Relaxed structures: Hf2Ti2Al3

In Hf2Ti2Al3, one Hf atom in 8 was replaced by Na, Sc or Zr. All runs used one cell of 28 atoms, in which the atoms and the lattice relaxed.

Hf2Ti2Al3 (Cmmm), relaxed in r2SCAN+D3(BJ)-ATM:
{"group": "Cmmm", "cell": {"a": 5.229, "b": 9.053, "c": 5.137}, "sites": [["Al", "2c", 0, 0.5, 0.5], ["Al", "4f", 0.25, 0.25, 0.5], ["Hf", "4i", 0, 0.3332, 0], ["Ti", "4k", 0, 0, 0.2329]]}

Hf2Ti2Al3 (Cmmm), relaxed in HSE06:
{"group": "Cmmm", "cell": {"a": 5.255, "b": 9.096, "c": 5.164}, "sites": [["Al", "2c", 0, 0.5, 0.5], ["Al", "4f", 0.25, 0.25, 0.5], ["Hf", "4i", 0, 0.3332, 0], ["Ti", "4k", 0, 0, 0.2331]]}

Na substituting for Hf in Hf2Ti2Al3 (Cmmm), 1 in 8, relaxed in r2SCAN:
{"group": "Fmm2", "cell": {"a": 10.309, "b": 10.533, "c": 18.233}, "sites": [["Al", "8b", 0.25, 0.25, 0.0001], ["Al", "8d", 0.2476, 0, 0.7506], ["Al", "16e", 0.2469, 0.1263, 0.6248], ["Al", "16e", 0.2493, 0.1248, 0.3749], ["Hf", "4a", 0, 0, 0.3349], ["Hf", "4a", 0, 0, 0.6665], ["Hf", "4a", 0, 0, 0.834], ["Hf", "8c", 0, 0.2489, 0.5822], ["Hf", "8c", 0, 0.2491, 0.4164], ["Na", "4a", 0, 0, 0.1669], ["Ti", "8d", 0.1165, 0, 0.9962], ["Ti", "8d", 0.1169, 0, 0.4999], ["Ti", "16e", 0.1179, 0.2446, 0.752]]}

Na substituting for Hf in Hf2Ti2Al3 (Cmmm), 1 in 8, relaxed in PBEsol:
{"group": "Fmm2", "cell": {"a": 10.205, "b": 10.49, "c": 18.164}, "sites": [["Al", "8b", 0.25, 0.25, 0.0001], ["Al", "8d", 0.248, 0, 0.7507], ["Al", "16e", 0.2474, 0.1263, 0.6248], ["Al", "16e", 0.2495, 0.1249, 0.3749], ["Hf", "4a", 0, 0, 0.3358], ["Hf", "4a", 0, 0, 0.6664], ["Hf", "4a", 0, 0, 0.8341], ["Hf", "8c", 0, 0.2478, 0.5817], ["Hf", "8c", 0, 0.249, 0.4164], ["Na", "4a", 0, 0, 0.167], ["Ti", "8d", 0.1159, 0, 0.9962], ["Ti", "8d", 0.1166, 0, 0.4999], ["Ti", "16e", 0.1177, 0.2446, 0.7519]]}

Na substituting for Hf in Hf2Ti2Al3 (Cmmm), 1 in 8, relaxed in r2SCAN+D3(BJ)-ATM:
{"group": "Fmm2", "cell": {"a": 10.266, "b": 10.491, "c": 18.164}, "sites": [["Al", "8b", 0.25, 0.25, 0.0001], ["Al", "8d", 0.2478, 0, 0.7506], ["Al", "16e", 0.247, 0.1263, 0.6248], ["Al", "16e", 0.2493, 0.1248, 0.3749], ["Hf", "4a", 0, 0, 0.3346], ["Hf", "4a", 0, 0, 0.6665], ["Hf", "4a", 0, 0, 0.8339], ["Hf", "8c", 0, 0.2491, 0.4164], ["Hf", "8c", 0, 0.2492, 0.5823], ["Na", "4a", 0, 0, 0.1669], ["Ti", "8d", 0.1163, 0, 0.9962], ["Ti", "8d", 0.1169, 0, 0.5], ["Ti", "16e", 0.1177, 0.2446, 0.7519]]}

Na substituting for Hf in Hf2Ti2Al3 (Cmmm), 1 in 8, relaxed in HSE06:
{"group": "Fmm2", "cell": {"a": 10.327, "b": 10.546, "c": 18.244}, "sites": [["Al", "8b", 0.25, 0.25, 0.0002], ["Al", "8d", 0.247, 0, 0.7506], ["Al", "16e", 0.2464, 0.1265, 0.6249], ["Al", "16e", 0.2492, 0.1247, 0.3748], ["Hf", "4a", 0, 0, 0.3341], ["Hf", "4a", 0, 0, 0.6665], ["Hf", "4a", 0, 0, 0.8339], ["Hf", "8c", 0, 0.2489, 0.4162], ["Hf", "8c", 0, 0.2497, 0.5825], ["Na", "4a", 0, 0, 0.1668], ["Ti", "8d", 0.1164, 0, 0.9958], ["Ti", "8d", 0.1171, 0, 0.4998], ["Ti", "16e", 0.1176, 0.244, 0.7523]]}

Sc substituting for Hf in Hf2Ti2Al3 (Cmmm), 1 in 8, relaxed in r2SCAN:
{"group": "Fmm2", "cell": {"a": 10.32, "b": 10.506, "c": 18.195}, "sites": [["Al", "8b", 0.25, 0.25, 0], ["Al", "8d", 0.2492, 0, 0.7502], ["Al", "16e", 0.2491, 0.1254, 0.6248], ["Al", "16e", 0.25, 0.125, 0.875], ["Hf", "4a", 0, 0, 0.334], ["Hf", "4a", 0, 0, 0.6665], ["Hf", "4a", 0, 0, 0.8335], ["Hf", "8c", 0, 0.2493, 0.5829], ["Hf", "8c", 0, 0.2495, 0.4167], ["Sc", "4a", 0, 0, 0.1668], ["Ti", "8d", 0.1163, 0, 0.9991], ["Ti", "8d", 0.1163, 0, 0.4999], ["Ti", "16e", 0.1165, 0.2487, 0.7505]]}

Sc substituting for Hf in Hf2Ti2Al3 (Cmmm), 1 in 8, relaxed in PBEsol:
{"group": "Fmm2", "cell": {"a": 10.217, "b": 10.461, "c": 18.116}, "sites": [["Al", "8b", 0.25, 0.25, 0], ["Al", "8d", 0.2494, 0, 0.7502], ["Al", "16e", 0.2495, 0.1254, 0.6249], ["Al", "16e", 0.2499, 0.125, 0.875], ["Hf", "4a", 0, 0, 0.3342], ["Hf", "4a", 0, 0, 0.6664], ["Hf", "4a", 0, 0, 0.8335], ["Hf", "8c", 0, 0.2491, 0.5829], ["Hf", "8c", 0, 0.2495, 0.4167], ["Sc", "4a", 0, 0, 0.1668], ["Ti", "8d", 0.1159, 0, 0.9991], ["Ti", "8d", 0.1162, 0, 0.5], ["Ti", "16e", 0.1163, 0.2487, 0.7504]]}

Sc substituting for Hf in Hf2Ti2Al3 (Cmmm), 1 in 8, relaxed in r2SCAN+D3(BJ)-ATM:
{"group": "Fmm2", "cell": {"a": 10.279, "b": 10.464, "c": 18.127}, "sites": [["Al", "8b", 0.25, 0.25, 0], ["Al", "8d", 0.2492, 0, 0.7502], ["Al", "16e", 0.2492, 0.1254, 0.6248], ["Al", "16e", 0.25, 0.1249, 0.875], ["Hf", "4a", 0, 0, 0.3339], ["Hf", "4a", 0, 0, 0.6665], ["Hf", "4a", 0, 0, 0.8334], ["Hf", "8c", 0, 0.2493, 0.583], ["Hf", "8c", 0, 0.2495, 0.4167], ["Sc", "4a", 0, 0, 0.1668], ["Ti", "8d", 0.1162, 0, 0.9991], ["Ti", "8d", 0.1163, 0, 0.4999], ["Ti", "16e", 0.1164, 0.2487, 0.7504]]}

Sc substituting for Hf in Hf2Ti2Al3 (Cmmm), 1 in 8, relaxed in HSE06:
{"group": "Fmm2", "cell": {"a": 10.325, "b": 10.523, "c": 18.221}, "sites": [["Al", "8b", 0.25, 0.25, 0], ["Al", "8d", 0.2492, 0, 0.7503], ["Al", "16e", 0.2491, 0.1254, 0.6248], ["Al", "16e", 0.25, 0.1249, 0.8751], ["Hf", "4a", 0, 0, 0.3339], ["Hf", "4a", 0, 0, 0.6665], ["Hf", "4a", 0, 0, 0.8335], ["Hf", "8c", 0, 0.2494, 0.583], ["Hf", "8c", 0, 0.2495, 0.4167], ["Sc", "4a", 0, 0, 0.1668], ["Ti", "8d", 0.1161, 0, 0.4999], ["Ti", "8d", 0.1162, 0, 0.9991], ["Ti", "16e", 0.1162, 0.2487, 0.7504]]}

Zr substituting for Hf in Hf2Ti2Al3 (Cmmm), 1 in 8, relaxed in r2SCAN:
{"group": "Fmm2", "cell": {"a": 10.324, "b": 10.508, "c": 18.189}, "sites": [["Al", "8b", 0.25, 0.25, 0.5], ["Al", "8d", 0.2496, 0, 0.7501], ["Al", "16e", 0.2496, 0.1251, 0.6249], ["Al", "16e", 0.2499, 0.125, 0.375], ["Hf", "4a", 0, 0, 0.3336], ["Hf", "4a", 0, 0, 0.6666], ["Hf", "4a", 0, 0, 0.8334], ["Hf", "8c", 0, 0.2498, 0.5833], ["Hf", "8c", 0, 0.2499, 0.9166], ["Ti", "8d", 0.1167, 0, 0.4999], ["Ti", "8d", 0.1167, 0, 0.9994], ["Ti", "16e", 0.1168, 0.2492, 0.7504], ["Zr", "4a", 0, 0, 0.1665]]}

Zr substituting for Hf in Hf2Ti2Al3 (Cmmm), 1 in 8, relaxed in PBEsol:
{"group": "Fmm2", "cell": {"a": 10.221, "b": 10.46, "c": 18.108}, "sites": [["Al", "8b", 0.25, 0.25, 0.5], ["Al", "8d", 0.2497, 0, 0.75], ["Al", "16e", 0.2497, 0.125, 0.625], ["Al", "16e", 0.2499, 0.125, 0.375], ["Hf", "4a", 0, 0, 0.3336], ["Hf", "4a", 0, 0, 0.6666], ["Hf", "4a", 0, 0, 0.8334], ["Hf", "8c", 0, 0.2498, 0.5834], ["Hf", "8c", 0, 0.2499, 0.9165], ["Ti", "8d", 0.1162, 0, 0.4999], ["Ti", "8d", 0.1163, 0, 0.9994], ["Ti", "16e", 0.1163, 0.2492, 0.7503], ["Zr", "4a", 0, 0, 0.1665]]}

Zr substituting for Hf in Hf2Ti2Al3 (Cmmm), 1 in 8, relaxed in r2SCAN+D3(BJ)-ATM:
{"group": "Fmm2", "cell": {"a": 10.284, "b": 10.466, "c": 18.123}, "sites": [["Al", "8b", 0.25, 0.25, 0.5], ["Al", "8d", 0.2496, 0, 0.7501], ["Al", "16e", 0.2495, 0.1251, 0.6249], ["Al", "16e", 0.2499, 0.125, 0.375], ["Hf", "4a", 0, 0, 0.3335], ["Hf", "4a", 0, 0, 0.6667], ["Hf", "4a", 0, 0, 0.8334], ["Hf", "8c", 0, 0.2498, 0.5833], ["Hf", "8c", 0, 0.2499, 0.9166], ["Ti", "8d", 0.1165, 0, 0.4999], ["Ti", "8d", 0.1166, 0, 0.9994], ["Ti", "16e", 0.1167, 0.2492, 0.7504], ["Zr", "4a", 0, 0, 0.1666]]}

Zr substituting for Hf in Hf2Ti2Al3 (Cmmm), 1 in 8, relaxed in HSE06:
{"group": "Fmm2", "cell": {"a": 10.33, "b": 10.52, "c": 18.208}, "sites": [["Al", "8b", 0.25, 0.25, 0.5], ["Al", "8d", 0.25, 0, 0.75], ["Al", "16e", 0.2499, 0.125, 0.625], ["Al", "16e", 0.25, 0.125, 0.375], ["Hf", "4a", 0, 0, 0.3335], ["Hf", "4a", 0, 0, 0.6666], ["Hf", "4a", 0, 0, 0.8334], ["Hf", "8c", 0, 0.2498, 0.5834], ["Hf", "8c", 0, 0.2499, 0.9166], ["Ti", "8d", 0.1166, 0, 0.9995], ["Ti", "8d", 0.1166, 0, 0.4999], ["Ti", "16e", 0.1167, 0.2493, 0.7503], ["Zr", "4a", 0, 0, 0.1665]]}
